Relaxed structures from a DFT study of an O vacancy near the interface of orthorhombic Hf0.5Zr0.5O2(100) on amorphous SiO2

They can include metastable forms and reference structures, such as a clean host or a free molecule. Learned potentials proposed many of the starting structures, and made any amorphous part.

A periodic cell (Hf25O173Si37Zr25, charge +2), relaxed in r2SCAN:
260
Lattice="11.3069 0 0 0.0483 11.343 0 0 0 25.8547" pbc="T T T"
O 0.63 1.115 0.008
O 2.948 5.951 0.061
O 5.047 7.58 0.118
O 9.774 7.946 0.078
O 7.341 8.865 0.146
O 6.747 1.026 0.208
O 11.327 10.12 0.232
O 9.346 1.838 0.305
O 0.463 6.768 0.263
O 4.89 4.084 0.38
O 2.582 10.883 0.383
Hf 3.602 9.129 0.819
Zr 2.475 1.788 0.944
Zr 9.134 4.131 0.928
Hf 1.168 4.92 0.851
Hf 5.934 2.763 1.333
Zr 4.639 5.802 1.284
Hf 8.189 7.385 1.305
Zr 6.73 10.634 1.323
Hf 10.46 0.499 1.443
Zr 11.328 8.404 1.415
O 8.717 10.796 1.736
O 6.596 6.186 1.824
O 4.263 1.589 1.872
O 10.953 3.784 1.852
O 1.953 8.791 2
O 7.678 3.335 2.425
O 2.018 3.355 2.421
O 4.207 7.85 2.536
O 4.979 10.266 2.454
O 1.056 0.906 2.552
O 3.028 5.597 2.558
O 8.892 5.592 2.555
O 9.687 7.941 2.6
O 6.537 1.047 2.767
O 7.282 8.88 2.788
O 10.875 10.175 2.785
O 0.608 6.58 2.865
O 5.246 4.122 2.954
O 9.861 1.637 3.088
Zr 0.265 2.862 3.606
Zr 7.05 5.147 3.635
Zr 2.438 7.406 3.601
Zr 9.094 9.689 3.746
Zr 4.799 0.685 3.771
Hf 5.574 8.643 3.931
Hf 8.025 1.88 4.014
Hf 3.406 4.133 3.986
Hf 10.247 6.35 4.026
Hf 0.98 10.888 4.136
O 5.824 6.606 4.432
O 3.529 2.07 4.451
O 10.379 4.285 4.493
O 1.248 8.854 4.549
O 8.095 11.198 4.55
O 7.298 3.594 5.043
O 5.083 10.391 5.037
O 0.443 1.327 5.102
O 2.741 5.864 5.071
O 9.569 8.121 5.071
O 1.685 3.58 5.213
O 8.456 5.863 5.199
O 3.904 8.149 5.194
O 6.168 1.354 5.308
O 10.676 10.417 5.331
O 2.576 11.134 5.454
O 7.032 8.88 5.552
O 4.687 4.317 5.676
O 0.17 6.543 5.702
O 9.167 2.07 5.759
Zr 2.311 1.847 6.284
Zr 9.108 4.134 6.315
Zr 4.566 6.391 6.264
Zr 0.059 8.619 6.33
Zr 6.864 10.933 6.321
Hf 8.1 7.467 6.596
Hf 3.639 9.739 6.609
Hf 10.336 0.7 6.695
Hf 5.851 2.955 6.672
Hf 1.358 5.167 6.654
O 6.419 6.268 7.077
O 1.927 8.637 7.122
O 4.141 1.781 7.151
O 10.952 4.008 7.16
O 8.672 10.878 7.188
O 0.855 1.139 7.603
O 5.397 10.275 7.644
O 7.626 3.478 7.713
O 3.14 5.705 7.663
O 9.866 7.98 7.651
O 8.773 5.729 7.831
O 4.279 8.029 7.807
O 1.997 3.432 7.921
O 11.012 10.251 7.858
O 6.528 1.209 7.953
O 0.747 6.326 8.31
O 7.484 8.616 8.266
O 3.041 10.888 8.287
O 9.769 1.8 8.428
O 5.229 3.992 8.4
Zr 6.943 5.263 8.928
Zr 2.515 7.474 8.884
Zr 9.2 9.769 8.925
Zr 4.753 0.692 8.966
Zr 0.195 2.932 8.978
Hf 10.211 6.452 9.195
Hf 1.215 10.859 9.162
Hf 5.69 8.745 9.289
Hf 7.924 1.974 9.373
Hf 3.421 4.076 9.365
O 1.204 8.8 9.635
O 5.685 6.65 9.654
O 10.309 4.391 9.817
O 3.518 2.006 9.97
O 8.268 11.322 9.952
O 0.618 1.251 10.114
O 2.718 5.864 10.246
O 9.607 8.187 10.231
O 5.138 10.507 10.24
O 7.297 3.747 10.407
O 8.409 6.016 10.398
O 10.706 10.418 10.382
O 3.891 8.245 10.507
O 6.178 1.499 10.614
O 1.604 3.583 10.625
O 7.041 8.993 10.891
O 4.661 4.34 11.038
O 11.313 6.579 11.015
O 2.258 10.87 11.098
O 9.154 2.24 11.151
Zr 2.178 1.583 11.531
Zr 9.038 4.319 11.517
Zr 4.442 6.45 11.452
Zr 0.148 8.702 11.464
Hf 10.011 0.449 11.697
Zr 6.747 10.998 11.683
Hf 8.244 7.604 11.845
Hf 1.228 5.303 11.879
Hf 5.898 3.086 12.132
O 6.379 6.437 12.138
O 1.856 8.254 12.264
Hf 3.363 9.558 12.331
O 10.866 4.021 12.526
O 0.282 1.514 12.614
O 8.47 11.135 12.587
O 3.017 5.834 12.843
O 9.902 8.224 12.883
O 3.483 0.982 12.95
O 8.775 5.857 12.995
O 10.993 10.366 12.961
O 6.092 1.3 13.131
O 5.196 10.411 13.088
O 7.445 3.863 13.224
O 4.612 7.805 13.163
O 1.893 3.301 13.278
Si 0.278 2.899 13.435
O 7.285 8.359 13.501
O 4.52 3.437 13.57
Si 6.105 7.302 13.56
Si 4.809 0.523 13.79
O 0.808 5.887 13.789
Si 10.359 9.306 14.038
Si 7.81 5.203 14.158
O 2.709 9.894 14.173
Si 2.291 6.144 14.344
Si 3.16 3.52 14.406
O 6.49 6.089 14.605
O 0.337 8.723 14.806
O 11.02 2.672 14.877
O 9.228 9.614 15.143
O 2.892 4.899 15.19
O 2.576 7.468 15.19
Si 1.898 8.946 15.194
O 4.763 0.67 15.408
O 2.857 2.341 15.472
O 8.694 4.993 15.48
O 0.378 0.271 15.985
Si 11.059 1.737 16.203
Si 4.094 1.818 16.378
O 9.56 7.345 16.427
O 5.046 3.139 16.538
O 9.51 1.534 16.607
Si 9.25 8.932 16.635
Si 9.432 5.762 16.721
O 1.819 9.549 16.707
O 10.819 4.985 17.034
Si 0.58 10.486 17.17
O 0.553 2.601 17.306
O 7.493 3.041 17.315
O 7.823 9.116 17.422
O 10.487 9.666 17.402
Si 6.037 3.553 17.753
O 3.665 1.365 17.876
Si 8.696 2.139 17.865
Si 11.09 3.782 18.106
O 6.098 5.131 18.141
O 8.644 5.563 18.097
O 0.899 11.303 18.534
O 8.078 0.918 18.707
O 9.737 3.077 18.693
Si 7.109 8.882 18.886
O 5.555 2.71 19.048
Si 7.345 5.778 18.994
O 5.491 9.053 19.132
Si 4.245 1.811 19.344
O 0.689 4.287 19.316
O 7.32 7.347 19.307
O 1.32 6.86 19.65
O 7.824 9.912 19.906
Si 8.463 0.024 19.991
Si 0.327 10.888 19.991
O 0.539 9.303 20.054
O 10.09 11.231 20.098
O 4.686 0.499 20.153
Si 1.17 5.403 20.34
O 3.282 2.625 20.384
O 7.488 4.984 20.391
O 3.105 8.723 20.355
Si 1.583 8.197 20.529
Si 4.713 8.77 20.544
O 2.618 5.063 20.947
O 1.007 0.303 21.204
O 5.086 4.326 21.204
O 7.993 0.815 21.297
O 5.216 7.397 21.258
Si 3.573 3.87 21.41
O 0.15 5.52 21.606
Si 4.7 0.101 21.725
Si 6.604 4.552 21.666
O 5.099 9.879 21.67
O 1.16 7.894 22.077
O 7.221 3.197 22.273
O 3.286 0.304 22.438
Si 7.242 1.601 22.447
Si 1.711 0.518 22.619
O 5.749 0.995 22.571
O 6.55 5.735 22.783
Si 0.473 6.592 22.775
Si 5.514 6.977 22.789
O 3.383 3.611 23.012
O 1.426 2.004 23.207
O 4.129 6.625 23.543
O 6.215 8.192 23.642
O 10.452 6.8 23.673
O 8.089 1.342 23.815
O 1.627 6.086 23.791
O 1.251 10.809 23.767
Si 2.55 2.775 24.108
Si 2.862 6.828 24.529
O 3.397 1.732 25.002
O 2.688 8.363 25.053
Si 5.974 8.635 25.148
Si 10.257 6.449 25.249
Si 7.957 1.842 25.314
Si 1.195 10.979 25.355
O 1.871 3.519 25.454
O 10.717 4.801 25.505
O 5.257 10.037 25.608
O 7.466 3.356 25.66
O 8.666 5.899 25.767

A periodic cell (Hf25O173Si37Zr25, charge -1, net moment 1 μB), relaxed in r2SCAN:
260
Lattice="11.3069 0 0 0.0483 11.343 0 0 0 25.8547" pbc="T T T"
O 9.691 7.958 0.006
O 11.192 10.23 0.04
O 2.89 5.979 0.14
O 6.714 1.046 0.186
O 4.972 7.608 0.199
O 7.279 8.831 0.241
O 9.298 1.867 0.297
O 0.364 6.763 0.295
O 4.856 4.069 0.409
O 2.45 10.879 0.397
Zr 2.404 1.824 0.982
Zr 9.108 4.102 0.971
Hf 1.096 4.959 0.983
Hf 3.57 9.239 1.018
Zr 11.287 8.571 1.209
Zr 4.641 5.798 1.302
Zr 6.805 10.672 1.309
Hf 5.878 2.738 1.399
Hf 8.222 7.374 1.393
Hf 10.456 0.594 1.453
O 4.215 1.565 1.811
O 10.916 3.662 1.843
O 6.595 6.17 1.848
O 1.873 8.421 1.844
O 8.775 10.747 1.75
O 7.673 3.292 2.441
O 5.26 10.062 2.389
O 0.93 1.065 2.466
O 2.013 3.39 2.454
O 3.159 5.556 2.638
O 8.89 5.588 2.585
O 4.169 7.86 2.614
O 9.884 7.908 2.561
O 11.012 10.211 2.677
O 6.447 1.002 2.779
O 0.681 6.116 2.906
O 7.455 8.685 2.926
O 5.27 4.046 2.997
O 9.784 1.595 3.128
O 2.975 10.669 3.137
Zr 0.277 2.822 3.649
Zr 2.426 7.309 3.603
Zr 4.52 0.473 3.715
Zr 7.054 5.101 3.656
Zr 9.243 9.686 3.727
Hf 5.638 8.571 3.938
Hf 7.93 1.79 4.027
Hf 10.313 6.294 4.033
Hf 1.212 10.817 4.011
Hf 3.409 4.082 4.054
O 1.164 8.727 4.43
O 3.495 2.039 4.456
O 10.333 4.231 4.512
O 5.817 6.531 4.455
O 8.054 11.088 4.524
O 0.568 1.216 5.044
O 5.09 10.275 5.03
O 7.295 3.543 5.059
O 2.745 5.813 5.123
O 9.569 8.078 5.055
O 8.461 5.824 5.218
O 3.902 8.089 5.21
O 10.623 10.39 5.249
O 1.667 3.532 5.25
O 6.166 1.288 5.383
O 6.977 8.798 5.65
O 4.713 4.292 5.712
O 0.181 6.5 5.723
O 9.189 2.02 5.751
Zr 2.376 1.638 6.28
Zr 9.116 4.085 6.296
Zr 4.571 6.382 6.279
Zr 0.106 8.674 6.26
Zr 6.845 10.871 6.303
Hf 3.581 9.745 6.537
Hf 10.377 0.64 6.614
Hf 8.143 7.438 6.585
Hf 5.87 2.915 6.675
Hf 1.371 5.111 6.665
O 6.433 6.261 7.104
O 1.954 8.504 7.102
O 10.935 3.993 7.177
O 8.674 10.867 7.181
O 4.165 1.87 7.251
O 0.794 1.185 7.623
O 9.896 7.992 7.648
O 7.636 3.462 7.731
O 3.166 5.672 7.694
O 5.359 10.287 7.657
O 8.788 5.719 7.846
O 4.285 8.026 7.839
O 11.03 10.248 7.832
O 6.541 1.186 8.011
O 1.961 3.462 8.024
O 3.001 10.967 8.213
O 0.758 6.284 8.349
O 7.502 8.618 8.306
O 9.753 1.776 8.434
O 5.264 4.012 8.446
Zr 6.945 5.266 8.914
Zr 2.51 7.454 8.859
Zr 9.211 9.773 8.883
Zr 4.754 0.69 8.954
Zr 0.174 2.921 8.966
Hf 1.202 10.891 9.131
Hf 10.221 6.463 9.171
Hf 3.43 4.074 9.344
Hf 5.685 8.753 9.267
Hf 7.938 1.971 9.361
O 1.228 8.825 9.627
O 5.697 6.661 9.681
O 10.31 4.404 9.838
O 3.535 2.006 10.009
O 8.29 11.318 9.992
O 0.618 1.252 10.138
O 9.611 8.197 10.235
O 2.733 5.854 10.264
O 5.124 10.502 10.258
O 7.304 3.748 10.431
O 8.414 6.029 10.408
O 10.714 10.424 10.363
O 3.893 8.247 10.539
O 6.186 1.497 10.65
O 1.604 3.576 10.685
O 7.024 9 10.931
O 11.329 6.599 11.017
O 4.669 4.341 11.075
O 2.285 10.883 11.084
O 9.168 2.254 11.165
Zr 4.462 6.446 11.448
Zr 0.154 8.714 11.43
Zr 2.18 1.602 11.526
Zr 9.046 4.331 11.503
Hf 9.998 0.457 11.671
Zr 6.755 11.003 11.683
Hf 8.246 7.614 11.828
Hf 1.238 5.309 11.86
Hf 5.909 3.089 12.119
O 6.399 6.431 12.158
O 1.848 8.285 12.285
Hf 3.378 9.562 12.277
O 10.864 4.043 12.543
O 0.266 1.522 12.634
O 8.474 11.155 12.613
O 3.014 5.85 12.847
O 9.905 8.234 12.88
O 10.995 10.381 12.948
O 3.471 1.017 12.98
O 8.787 5.867 13.008
O 5.181 10.425 13.096
O 6.092 1.311 13.161
O 7.448 3.864 13.249
O 4.625 7.798 13.181
O 1.889 3.313 13.307
Si 0.274 2.914 13.43
O 7.301 8.355 13.528
O 4.533 3.451 13.601
Si 6.119 7.303 13.566
Si 4.799 0.538 13.79
O 0.803 5.904 13.791
Si 10.355 9.325 14.014
Si 7.816 5.211 14.152
O 2.723 9.911 14.158
Si 2.285 6.165 14.333
Si 3.162 3.546 14.405
O 6.5 6.094 14.626
O 0.324 8.764 14.822
O 11.02 2.715 14.887
O 9.225 9.634 15.136
O 2.893 4.927 15.196
O 2.557 7.487 15.196
Si 1.9 8.974 15.162
O 4.757 0.69 15.422
O 2.858 2.385 15.503
O 8.695 5.01 15.494
O 0.369 0.308 15.976
Si 11.065 1.779 16.2
Si 4.101 1.848 16.378
O 9.542 7.372 16.452
O 9.518 1.574 16.627
O 5.067 3.162 16.551
Si 9.241 8.963 16.625
Si 9.422 5.784 16.726
O 1.819 9.583 16.688
O 10.816 5.021 17.056
Si 0.575 10.51 17.144
O 0.555 2.635 17.318
O 7.509 3.085 17.343
O 7.814 9.156 17.43
O 10.479 9.696 17.397
Si 6.044 3.587 17.765
O 3.676 1.409 17.888
Si 8.71 2.178 17.884
Si 11.102 3.819 18.12
O 8.644 5.583 18.113
O 6.099 5.166 18.156
O 0.888 11.338 18.506
O 8.082 0.957 18.72
O 9.753 3.108 18.719
Si 7.098 8.916 18.895
Si 7.347 5.812 19.009
O 5.567 2.751 19.063
O 5.482 9.058 19.179
O 0.703 4.33 19.327
O 7.331 7.383 19.308
Si 4.26 1.847 19.356
O 1.325 6.894 19.69
O 7.809 9.952 19.912
Si 8.465 0.055 20.001
Si 0.339 10.94 19.976
O 4.719 0.524 20.137
O 0.58 9.361 20.057
O 10.089 11.236 20.086
O 3.303 2.649 20.409
O 7.48 5.044 20.417
Si 1.191 5.429 20.373
O 3.108 8.732 20.433
Si 1.573 8.23 20.58
Si 4.719 8.787 20.612
O 2.649 5.083 20.944
O 1.003 0.414 21.153
O 5.095 4.339 21.232
O 8.009 0.845 21.308
O 5.224 7.429 21.339
Si 3.581 3.888 21.458
O 0.187 5.52 21.644
Si 4.702 0.152 21.72
Si 6.606 4.595 21.699
O 5.108 9.931 21.698
O 1.072 7.934 22.096
O 7.257 3.237 22.257
O 3.273 0.386 22.373
O 5.748 1.064 22.547
Si 7.251 1.644 22.454
Si 1.704 0.628 22.582
O 6.541 5.756 22.827
Si 0.463 6.605 22.828
Si 5.493 6.997 22.885
O 3.383 3.644 23.05
O 1.403 2.113 23.155
O 4.115 6.627 23.625
O 10.413 6.741 23.683
O 6.193 8.201 23.732
O 1.244 10.897 23.692
O 8.077 1.379 23.819
O 1.64 6.173 23.826
Si 2.508 2.825 24.157
Si 2.852 6.9 24.642
O 3.298 1.695 24.976
O 2.7 8.439 25.109
Si 5.903 8.654 25.242
Si 7.909 1.889 25.32
Si 10.201 6.415 25.279
Si 1.144 11.069 25.285
O 1.869 3.565 25.501
O 10.689 4.774 25.544
O 5.214 10.073 25.613
O 7.422 3.391 25.663
O 0.587 1.194 25.791
O 8.642 5.875 25.811

A periodic cell (Hf25O173Si37Zr25, charge -2), relaxed in r2SCAN:
260
Lattice="11.3069 0 0 0.0483 11.343 0 0 0 25.8547" pbc="T T T"
O 9.687 7.942 -0.001
O 11.183 10.215 0.026
O 2.887 5.966 0.142
O 6.701 1.037 0.189
O 4.968 7.587 0.197
O 7.273 8.823 0.246
O 9.288 1.854 0.304
O 0.359 6.745 0.291
O 4.846 4.049 0.416
O 2.438 10.871 0.395
Zr 2.395 1.812 0.993
Zr 9.104 4.087 0.984
Hf 1.089 4.943 1
Hf 3.566 9.247 1.052
Zr 11.287 8.56 1.203
Zr 4.633 5.781 1.314
Zr 6.799 10.669 1.323
Hf 5.857 2.718 1.425
Hf 8.22 7.359 1.393
Hf 10.452 0.587 1.468
O 4.196 1.546 1.825
O 10.914 3.642 1.846
O 6.589 6.159 1.85
O 1.869 8.386 1.831
O 8.77 10.74 1.751
O 7.668 3.272 2.445
O 2.01 3.373 2.449
O 5.255 10.027 2.379
O 0.932 1.051 2.471
O 3.15 5.529 2.646
O 8.884 5.575 2.583
O 4.166 7.827 2.606
O 9.886 7.89 2.555
O 11.009 10.196 2.665
O 6.433 0.983 2.791
O 0.675 6.086 2.9
O 7.461 8.669 2.92
O 5.265 4.033 3.002
O 9.778 1.576 3.136
O 2.961 10.598 3.095
Zr 2.425 7.283 3.602
Zr 0.289 2.809 3.67
Zr 7.05 5.082 3.66
Zr 9.242 9.673 3.726
Zr 4.471 0.425 3.755
Hf 5.648 8.537 3.922
Hf 7.919 1.768 4.035
Hf 10.315 6.281 4.041
Hf 1.208 10.778 4.02
Hf 3.391 4.061 4.085
O 1.142 8.694 4.405
O 3.484 2.027 4.478
O 10.314 4.216 4.504
O 5.819 6.512 4.457
O 8.042 11.07 4.52
O 0.585 1.195 5.044
O 5.131 10.219 5.004
O 7.291 3.527 5.059
O 2.75 5.809 5.133
O 9.575 8.064 5.051
O 1.635 3.548 5.228
O 8.457 5.815 5.217
O 3.893 8.077 5.184
O 10.593 10.386 5.23
O 6.165 1.273 5.411
O 6.993 8.776 5.644
O 9.195 2.011 5.748
O 4.722 4.299 5.71
O 0.179 6.482 5.722
Zr 2.431 1.399 6.273
Zr 9.113 4.073 6.291
Zr 4.567 6.391 6.281
Zr 0.125 8.688 6.254
Zr 6.838 10.844 6.302
Hf 3.542 9.764 6.462
Hf 10.398 0.638 6.604
Hf 8.157 7.431 6.58
Hf 5.86 2.92 6.68
Hf 1.371 5.085 6.662
O 6.438 6.266 7.106
O 1.967 8.46 7.083
O 10.916 3.997 7.181
O 8.669 10.877 7.177
O 4.145 1.958 7.302
O 0.777 1.221 7.645
O 9.895 8.005 7.648
O 7.633 3.466 7.734
O 3.176 5.665 7.693
O 5.335 10.298 7.657
O 8.792 5.723 7.849
O 4.295 8.019 7.833
O 11.021 10.253 7.83
O 6.532 1.192 8.025
O 1.912 3.53 8.088
O 2.977 11.063 8.116
O 0.755 6.299 8.346
O 7.495 8.637 8.3
O 9.739 1.781 8.437
O 5.279 4.041 8.459
Zr 2.509 7.453 8.837
Zr 4.746 0.704 8.933
Zr 6.947 5.281 8.909
Zr 9.203 9.785 8.871
Zr 0.16 2.931 8.972
Hf 1.195 10.923 9.105
Hf 10.226 6.478 9.161
Hf 5.672 8.77 9.249
Hf 3.433 4.075 9.331
Hf 7.933 1.984 9.356
O 1.246 8.855 9.61
O 5.706 6.679 9.687
O 10.312 4.427 9.851
O 3.536 2.016 10.021
O 8.287 11.331 9.997
O 0.606 1.262 10.154
O 9.614 8.211 10.232
O 2.738 5.856 10.262
O 10.716 10.44 10.35
O 5.107 10.514 10.258
O 7.305 3.762 10.439
O 8.415 6.046 10.411
O 3.893 8.256 10.535
O 6.187 1.51 10.659
O 1.604 3.578 10.724
O 7.021 9.016 10.929
O 0.036 6.621 11.009
O 4.671 4.352 11.085
O 2.299 10.9 11.056
O 9.172 2.271 11.166
Zr 4.467 6.455 11.437
Zr 0.163 8.732 11.405
Zr 2.178 1.618 11.524
Zr 9.046 4.348 11.501
Hf 9.998 0.473 11.659
Zr 6.758 11.017 11.674
Hf 8.247 7.632 11.817
Hf 1.241 5.321 11.853
Hf 5.91 3.1 12.113
O 6.405 6.441 12.16
Hf 3.387 9.58 12.245
O 1.85 8.313 12.281
O 0.259 1.536 12.645
O 10.858 4.063 12.554
O 8.476 11.172 12.611
O 3.016 5.863 12.845
O 9.911 8.247 12.87
O 10.999 10.397 12.938
O 3.465 1.03 12.986
O 8.789 5.886 13.012
O 5.181 10.438 13.092
O 6.09 1.325 13.168
O 4.628 7.81 13.174
O 1.882 3.326 13.328
O 7.445 3.878 13.256
Si 0.269 2.93 13.433
O 7.304 8.37 13.527
O 4.533 3.461 13.611
Si 6.121 7.319 13.56
Si 4.796 0.549 13.785
O 0.805 5.923 13.792
Si 10.362 9.338 13.998
Si 7.813 5.228 14.147
O 2.732 9.929 14.144
Si 2.289 6.181 14.326
Si 3.162 3.563 14.409
O 6.502 6.114 14.63
O 0.328 8.786 14.819
O 11.009 2.731 14.893
Si 1.909 8.993 15.143
O 9.233 9.64 15.13
O 2.896 4.948 15.198
O 2.562 7.505 15.19
O 4.754 0.698 15.422
O 2.86 2.407 15.518
O 8.69 5.021 15.495
O 0.372 0.32 15.97
Si 11.066 1.789 16.197
Si 4.106 1.858 16.377
O 9.549 7.378 16.458
O 9.524 1.575 16.64
O 5.079 3.167 16.556
Si 9.249 8.971 16.616
Si 9.424 5.79 16.723
O 1.829 9.599 16.676
O 10.818 5.027 17.056
Si 0.582 10.518 17.133
O 0.559 2.642 17.318
O 7.52 3.092 17.355
O 7.822 9.163 17.428
O 10.486 9.705 17.392
Si 6.052 3.591 17.771
O 3.683 1.418 17.889
Si 8.72 2.185 17.895
Si 11.11 3.827 18.12
O 8.65 5.587 18.115
O 6.105 5.17 18.163
O 0.843 0.001 18.5
O 8.09 0.969 18.738
O 9.764 3.117 18.727
Si 7.104 8.919 18.892
Si 7.355 5.815 19.013
O 5.575 2.752 19.069
O 5.488 9.053 19.181
O 0.717 4.336 19.322
O 7.344 7.388 19.307
Si 4.266 1.848 19.357
O 1.341 6.895 19.694
O 7.812 9.956 19.91
Si 8.474 0.056 20.011
O 0.601 9.364 20.047
Si 0.35 10.942 19.971
O 4.72 0.52 20.131
O 10.097 11.226 20.086
O 3.312 2.647 20.414
O 7.487 5.051 20.422
Si 1.204 5.43 20.376
O 3.119 8.729 20.449
Si 1.581 8.23 20.587
Si 4.731 8.784 20.619
O 2.662 5.08 20.945
O 1.01 0.417 21.149
O 5.105 4.335 21.237
O 8.022 0.834 21.325
O 5.238 7.427 21.345
Si 3.59 3.884 21.469
O 0.197 5.518 21.642
Si 4.705 0.152 21.717
Si 6.614 4.596 21.705
O 5.127 9.934 21.695
O 1.058 7.937 22.094
O 7.273 3.236 22.248
O 3.274 0.372 22.366
O 5.746 1.076 22.534
Si 7.256 1.644 22.462
Si 1.706 0.627 22.585
O 6.547 5.754 22.832
Si 0.465 6.6 22.834
Si 5.496 6.994 22.897
O 1.411 2.115 23.145
O 3.39 3.639 23.057
O 4.116 6.618 23.623
O 10.412 6.721 23.682
O 6.19 8.2 23.74
O 1.239 10.898 23.688
O 8.067 1.376 23.829
O 1.65 6.175 23.82
Si 2.51 2.818 24.166
Si 2.857 6.899 24.654
O 3.293 1.679 24.973
O 2.701 8.437 25.109
Si 7.897 1.883 25.336
Si 10.199 6.396 25.283
Si 5.894 8.645 25.257
Si 1.133 11.062 25.286
O 1.866 3.557 25.5
O 10.684 4.756 25.546
O 5.202 10.064 25.617
O 7.415 3.386 25.669
O 0.576 1.186 25.79
O 8.639 5.858 25.81
